Relaxed structures: MgYGaGe2

In MgYGaGe2, every Ga atom was replaced by Al, Si or Zn. Each began in the structure of MgYGaGe2, and the atoms and the lattice relaxed within its symmetry.

MgYGaGe2 (P3m1), relaxed in PBEsol (our DFT code):
{"group": "P3m1", "cell": {"a": 4.244, "c": 6.812}, "sites": [["Ga", "1c", "2/3", "1/3", 0.6246], ["Ge", "1b", "1/3", "2/3", 0.7591], ["Ge", "1c", "2/3", "1/3", 0.2346], ["Mg", "1b", "1/3", "2/3", 0.3593], ["Y", "1a", 0, 0, 0.0001]]}

MgYGaGe2 (P3m1), relaxed in WC (Quantum ESPRESSO):
{"group": "P3m1", "cell": {"a": 4.245, "c": 6.818}, "sites": [["Ga", "1c", "2/3", "1/3", 0.6244], ["Ge", "1b", "1/3", "2/3", 0.7592], ["Ge", "1c", "2/3", "1/3", 0.2344], ["Mg", "1b", "1/3", "2/3", 0.3594], ["Y", "1a", 0, 0, 0.0002]]}

MgYGaGe2 (P3m1), relaxed in MS-B86bl (VASP):
{"group": "P3m1", "cell": {"a": 4.291, "c": 6.905}, "sites": [["Ga", "1c", "2/3", "1/3", 0.6234], ["Ge", "1b", "1/3", "2/3", 0.7565], ["Ge", "1c", "2/3", "1/3", 0.2361], ["Mg", "1b", "1/3", "2/3", 0.3599], ["Y", "1a", 0, 0, 0.0018]]}

MgYGaGe2 (P3m1), relaxed in r2SCAN+SOC (our DFT code):
{"group": "P3m1", "cell": {"a": 4.259, "c": 6.908}, "sites": [["Ga", "1c", "2/3", "1/3", 0.6218], ["Ge", "1b", "1/3", "2/3", 0.7543], ["Ge", "1c", "2/3", "1/3", 0.2388], ["Mg", "1b", "1/3", "2/3", 0.3607], ["Y", "1a", 0, 0, 0.0021]]}

MgYGaGe2 (P3m1), relaxed in HSE06 (our DFT code):
{"group": "P3m1", "cell": {"a": 4.274, "c": 6.884}, "sites": [["Ga", "1c", "2/3", "1/3", 0.6222], ["Ge", "1b", "1/3", "2/3", 0.7564], ["Ge", "1c", "2/3", "1/3", 0.2389], ["Mg", "1b", "1/3", "2/3", 0.3584], ["Y", "1a", 0, 0, 0.0017]]}

MgYGaGe2 (P3m1), relaxed in LDA (CP2K):
{"group": "P3m1", "cell": {"a": 4.213, "c": 6.744}, "sites": [["Ga", "1c", "2/3", "1/3", 0.6271], ["Ge", "1b", "1/3", "2/3", 0.7606], ["Ge", "1c", "2/3", "1/3", 0.2335], ["Mg", "1b", "1/3", "2/3", 0.3567], ["Y", "1a", 0, 0, 0.9997]]}

MgYAlGe2 (P3m1), relaxed in WC (Quantum ESPRESSO):
{"group": "P3m1", "cell": {"a": 4.248, "c": 6.823}, "sites": [["Al", "1c", "2/3", "1/3", 0.6254], ["Ge", "1b", "1/3", "2/3", 0.7565], ["Ge", "1c", "2/3", "1/3", 0.2378], ["Mg", "1b", "1/3", "2/3", 0.3578], ["Y", "1a", 0, 0, 0.0002]]}

MgYAlGe2 (P3m1), relaxed in MS-B86bl (VASP):
{"group": "P3m1", "cell": {"a": 4.286, "c": 6.912}, "sites": [["Al", "1c", "2/3", "1/3", 0.6252], ["Ge", "1b", "1/3", "2/3", 0.7543], ["Ge", "1c", "2/3", "1/3", 0.239], ["Mg", "1b", "1/3", "2/3", 0.3574], ["Y", "1a", 0, 0, 0.0018]]}

MgYAlGe2 (P3m1), relaxed in LDA (CP2K):
{"group": "P3m1", "cell": {"a": 4.214, "c": 6.752}, "sites": [["Al", "1c", "2/3", "1/3", 0.6276], ["Ge", "1b", "1/3", "2/3", 0.7576], ["Ge", "1c", "2/3", "1/3", 0.2368], ["Mg", "1b", "1/3", "2/3", 0.356], ["Y", "1a", 0, 0, 0.9997]]}

MgYSiGe2 (P3m1), relaxed in PBEsol (our DFT code):
{"group": "P3m1", "cell": {"a": 4.324, "c": 6.471}, "sites": [["Ge", "1b", "1/3", "2/3", 0.7493], ["Ge", "1c", "2/3", "1/3", 0.2451], ["Mg", "1b", "1/3", "2/3", 0.3471], ["Si", "1c", "2/3", "1/3", 0.6407], ["Y", "1a", 0, 0, 0.9955]]}

MgYSiGe2 (P3m1), relaxed in WC (Quantum ESPRESSO):
{"group": "P3m1", "cell": {"a": 4.327, "c": 6.486}, "sites": [["Ge", "1b", "1/3", "2/3", 0.7495], ["Ge", "1c", "2/3", "1/3", 0.2445], ["Mg", "1b", "1/3", "2/3", 0.3477], ["Si", "1c", "2/3", "1/3", 0.6401], ["Y", "1a", 0, 0, 0.9959]]}

MgYSiGe2 (P3m1), relaxed in MS-B86bl (VASP):
{"group": "P3m1", "cell": {"a": 4.376, "c": 6.532}, "sites": [["Ge", "1b", "1/3", "2/3", 0.7472], ["Ge", "1c", "2/3", "1/3", 0.2485], ["Mg", "1b", "1/3", "2/3", 0.3456], ["Si", "1c", "2/3", "1/3", 0.6407], ["Y", "1a", 0, 0, 0.9957]]}

MgYSiGe2 (P3m1), relaxed in r2SCAN+SOC (our DFT code):
{"group": "P3m1", "cell": {"a": 4.336, "c": 6.584}, "sites": [["Ge", "1b", "1/3", "2/3", 0.7449], ["Ge", "1c", "2/3", "1/3", 0.2489], ["Mg", "1b", "1/3", "2/3", 0.3504], ["Si", "1c", "2/3", "1/3", 0.6362], ["Y", "1a", 0, 0, 0.9974]]}

MgYSiGe2 (P3m1), relaxed in HSE06 (our DFT code):
{"group": "P3m1", "cell": {"a": 4.347, "c": 6.554}, "sites": [["Ge", "1b", "1/3", "2/3", 0.7461], ["Ge", "1c", "2/3", "1/3", 0.2487], ["Mg", "1b", "1/3", "2/3", 0.3478], ["Si", "1c", "2/3", "1/3", 0.6372], ["Y", "1a", 0, 0, 0.9979]]}

MgYSiGe2 (P3m1), relaxed in LDA (CP2K):
{"group": "P3m1", "cell": {"a": 4.297, "c": 6.399}, "sites": [["Ge", "1b", "1/3", "2/3", 0.7496], ["Ge", "1c", "2/3", "1/3", 0.2454], ["Mg", "1b", "1/3", "2/3", 0.3445], ["Si", "1c", "2/3", "1/3", 0.6435], ["Y", "1a", 0, 0, 0.9947]]}

MgYZnGe2 (P3m1), relaxed in PBEsol (our DFT code):
{"group": "P3m1", "cell": {"a": 4.231, "c": 6.763}, "sites": [["Ge", "1b", "1/3", "2/3", 0.7571], ["Ge", "1c", "2/3", "1/3", 0.2304], ["Mg", "1b", "1/3", "2/3", 0.3655], ["Y", "1a", 0, 0, 0.9901], ["Zn", "1c", "2/3", "1/3", 0.6346]]}

MgYZnGe2 (P3m1), relaxed in WC (Quantum ESPRESSO):
{"group": "P3m1", "cell": {"a": 4.228, "c": 6.772}, "sites": [["Ge", "1b", "1/3", "2/3", 0.7572], ["Ge", "1c", "2/3", "1/3", 0.2304], ["Mg", "1b", "1/3", "2/3", 0.3661], ["Y", "1a", 0, 0, 0.9901], ["Zn", "1c", "2/3", "1/3", 0.634]]}

MgYZnGe2 (P3m1), relaxed in MS-B86bl (VASP):
{"group": "P3m1", "cell": {"a": 4.268, "c": 6.871}, "sites": [["Ge", "1b", "1/3", "2/3", 0.7558], ["Ge", "1c", "2/3", "1/3", 0.2327], ["Mg", "1b", "1/3", "2/3", 0.3668], ["Y", "1a", 0, 0, 0.9919], ["Zn", "1c", "2/3", "1/3", 0.6305]]}

MgYZnGe2 (P3m1), relaxed in r2SCAN+SOC (our DFT code):
{"group": "P3m1", "cell": {"a": 4.248, "c": 6.872}, "sites": [["Ge", "1b", "1/3", "2/3", 0.7533], ["Ge", "1c", "2/3", "1/3", 0.2347], ["Mg", "1b", "1/3", "2/3", 0.3674], ["Y", "1a", 0, 0, 0.9912], ["Zn", "1c", "2/3", "1/3", 0.631]]}

MgYZnGe2 (P3m1), relaxed in HSE06 (our DFT code):
{"group": "P3m1", "cell": {"a": 4.286, "c": 6.823}, "sites": [["Ge", "1b", "1/3", "2/3", 0.7563], ["Ge", "1c", "2/3", "1/3", 0.2309], ["Mg", "1b", "1/3", "2/3", 0.3623], ["Y", "1a", 0, 0, 0.992], ["Zn", "1c", "2/3", "1/3", 0.6361]]}

MgYZnGe2 (P3m1), relaxed in LDA (CP2K):
{"group": "P3m1", "cell": {"a": 4.193, "c": 6.713}, "sites": [["Ge", "1b", "1/3", "2/3", 0.7578], ["Ge", "1c", "2/3", "1/3", 0.2283], ["Mg", "1b", "1/3", "2/3", 0.3659], ["Y", "1a", 0, 0, 0.9894], ["Zn", "1c", "2/3", "1/3", 0.6362]]}

MgYSiGe2 (P3m1), held on the lattice of MgYGaGe2, relaxed in r2SCAN (our DFT code):
{"group": "P3m1", "cell": {"a": 4.259, "c": 6.908}, "sites": [["Ge", "1b", "1/3", "2/3", 0.7423], ["Ge", "1c", "2/3", "1/3", 0.2427], ["Mg", "1b", "1/3", "2/3", 0.3601], ["Si", "1c", "2/3", "1/3", 0.6258], ["Y", "1a", 0, 0, 0.0068]]}

MgYSiGe2 (P3m1), held on the lattice of MgYGaGe2, relaxed in PBEsol (our DFT code):
{"group": "P3m1", "cell": {"a": 4.244, "c": 6.812}, "sites": [["Ge", "1b", "1/3", "2/3", 0.7471], ["Ge", "1c", "2/3", "1/3", 0.239], ["Mg", "1b", "1/3", "2/3", 0.3585], ["Si", "1c", "2/3", "1/3", 0.6289], ["Y", "1a", 0, 0, 0.0042]]}

MgYSiGe2 (P3m1), held on the lattice of MgYGaGe2, relaxed in WC (Quantum ESPRESSO):
{"group": "P3m1", "cell": {"a": 4.245, "c": 6.818}, "sites": [["Ge", "1b", "1/3", "2/3", 0.7477], ["Ge", "1c", "2/3", "1/3", 0.238], ["Mg", "1b", "1/3", "2/3", 0.3587], ["Si", "1c", "2/3", "1/3", 0.6288], ["Y", "1a", 0, 0, 0.0045]]}

MgYSiGe2 (P3m1), held on the lattice of MgYGaGe2, relaxed in MS-B86bl (VASP):
{"group": "P3m1", "cell": {"a": 4.291, "c": 6.901}, "sites": [["Ge", "1b", "1/3", "2/3", 0.7438], ["Ge", "1c", "2/3", "1/3", 0.2431], ["Mg", "1b", "1/3", "2/3", 0.3574], ["Si", "1c", "2/3", "1/3", 0.6284], ["Y", "1a", 0, 0, 0.005]]}

MgYSiGe2 (P3m1), held on the lattice of MgYGaGe2, relaxed in r2SCAN+SOC (our DFT code):
{"group": "P3m1", "cell": {"a": 4.259, "c": 6.908}, "sites": [["Ge", "1b", "1/3", "2/3", 0.7422], ["Ge", "1c", "2/3", "1/3", 0.2428], ["Mg", "1b", "1/3", "2/3", 0.36], ["Si", "1c", "2/3", "1/3", 0.6259], ["Y", "1a", 0, 0, 0.0067]]}

MgYSiGe2 (P3m1), held on the lattice of MgYGaGe2, relaxed in HSE06 (our DFT code):
{"group": "P3m1", "cell": {"a": 4.274, "c": 6.884}, "sites": [["Ge", "1b", "1/3", "2/3", 0.7448], ["Ge", "1c", "2/3", "1/3", 0.2401], ["Mg", "1b", "1/3", "2/3", 0.358], ["Si", "1c", "2/3", "1/3", 0.6269], ["Y", "1a", 0, 0, 0.0078]]}

MgYSiGe2 (P3m1), held on the lattice of MgYGaGe2, relaxed in LDA (CP2K):
{"group": "P3m1", "cell": {"a": 4.211, "c": 6.751}, "sites": [["Ge", "1b", "1/3", "2/3", 0.7476], ["Ge", "1c", "2/3", "1/3", 0.2378], ["Mg", "1b", "1/3", "2/3", 0.3554], ["Si", "1c", "2/3", "1/3", 0.6336], ["Y", "1a", 0, 0, 0.0033]]}
